Relaxed surfaces of LiAlO2 (Pnma)

Miller indices refer to the conventional cell with roughly a = 9.5 Å, b = 2.8 Å, c = 4.8 Å. A slab's termination, or an adsorbate's site, needn't be the most stable one. Unless it was free, the lattice is the bulk crystal's, which may come from another functional.

A (101) slab (12 Al, 12 Li and 24 O atoms), relaxed in r2SCAN+rVV10:
48
Lattice="2.7744 0 0 0 10.3804 0 0 0 27.0178" pbc="T T F"
Li 0.694 7.486 7.19
Li 2.081 0.453 7.738
O 0.694 9.236 7.834
O 0.694 1.955 8.165
O 2.081 6.844 8.285
Al 2.081 3.185 8.543
O 0.694 4.398 8.632
Al 2.081 8.74 8.981
Al 0.694 6.163 9.397
O 2.081 0.069 9.874
O 0.694 8.025 10.116
Al 0.694 1.284 10.152
O 2.081 2.597 10.291
Li 0.694 4.068 10.635
O 2.081 5.651 10.653
Li 0.694 9.525 11.302
Li 2.081 7.508 11.407
O 0.694 1.025 12.065
Li 2.081 2.695 12.185
O 0.694 4.088 12.508
Al 2.081 5.389 12.612
O 2.081 9.033 12.627
O 0.694 6.649 12.888
Al 2.081 0.52 13.264
Al 0.694 8.389 13.754
O 2.081 2.26 14.129
Al 0.694 3.52 14.406
O 0.694 10.257 14.391
O 2.081 4.821 14.51
Li 0.694 6.214 14.833
O 2.081 7.884 14.952
Li 0.694 1.401 15.611
Li 2.081 9.764 15.716
O 0.694 3.258 16.365
Li 2.081 4.841 16.382
O 0.694 6.312 16.727
O 2.081 0.884 16.902
Al 2.081 7.625 16.865
O 0.694 8.84 17.144
Al 2.081 2.746 17.62
Al 0.694 0.169 18.037
O 2.081 4.511 18.386
Al 0.694 5.724 18.474
O 0.694 2.065 18.732
O 2.081 6.954 18.852
O 2.081 10.053 19.184
Li 0.694 8.456 19.28
Li 2.081 1.423 19.828
